Relaxed structures: Be3CS

One point defect at a time was put into strained Be3CS: Be vacancy (6-fold site); O interstitial. The perfect cell has 35 atoms. Its lattice was held, and the atoms relaxed.

Be3CS (P3m1), under -1.2% of biaxial strain in the (0001) plane (on the ordered crystal's own axes), relaxed in PBE+D3(BJ) (VASP):
{"group": "P3m1", "cell": {"a": 3.085, "c": 5.973}, "sites": [["Be", "1b", "1/3", "2/3", 0.4751], ["Be", "1c", "2/3", "1/3", 0.2994], ["Be", "1c", "2/3", "1/3", 0.7345], ["C", "1a", 0, 0, 0.3793], ["S", "1b", "1/3", "2/3", 0.864]]}

A neutral Be vacancy (6-fold site) in Be3CS (P3m1), under -1.2% of biaxial strain in the (0001) plane (on the ordered crystal's own axes), 35-atom cell, relaxed in PBE+D3(BJ) (VASP):
{"group": "P3", "cell": {"a": 8.162, "c": 5.973}, "sites": [["Be", "1a", 0, 0, 0.545], ["Be", "1c", "2/3", "1/3", 0.0534], ["Be", "3d", 0.0462, 0.5668, 0.2976], ["Be", "3d", 0.0947, 0.6074, 0.7127], ["Be", "3d", 0.1683, 0.4345, 0.5224], ["Be", "3d", 0.2396, 0.0374, 0.6992], ["Be", "3d", 0.2743, 0.0647, 0.2926], ["Be", "3d", 0.4622, 0.2921, 0.5737], ["C", "1b", "1/3", "2/3", 0.6431], ["C", "3d", 0.0344, 0.7956, 0.6347], ["C", "3d", 0.4582, 0.0728, 0.5684], ["S", "1a", 0, 0, 0.2016], ["S", "3d", 0.1634, 0.4282, 0.1515], ["S", "3d", 0.4124, 0.2813, 0.0774]]}

A neutral O interstitial in Be3CS (P3m1), under -1.2% of biaxial strain in the (0001) plane (on the ordered crystal's own axes), 35-atom cell, relaxed in PBE+D3(BJ) (VASP):
{"group": "P3", "cell": {"a": 8.162, "c": 5.973}, "sites": [["Be", "1b", "1/3", "2/3", 0.2985], ["Be", "1b", "1/3", "2/3", 0.7173], ["Be", "1c", "2/3", "1/3", 0.5732], ["Be", "3d", 0.0452, 0.8127, 0.7113], ["Be", "3d", 0.0453, 0.8218, 0.2776], ["Be", "3d", 0.0922, 0.6162, 0.5379], ["Be", "3d", 0.2587, 0.0492, 0.4988], ["Be", "3d", 0.4686, 0.0893, 0.7252], ["Be", "3d", 0.4986, 0.1134, 0.2582], ["C", "1a", 0, 0, 0.5209], ["C", "3d", 0.1435, 0.4267, 0.6372], ["C", "3d", 0.4282, 0.2826, 0.63], ["O", "1a", 0, 0, 0.7815], ["S", "1c", "2/3", "1/3", 0.0803], ["S", "3d", 0.0978, 0.6261, 0.1636], ["S", "3d", 0.2492, 0.0502, 0.1357]]}
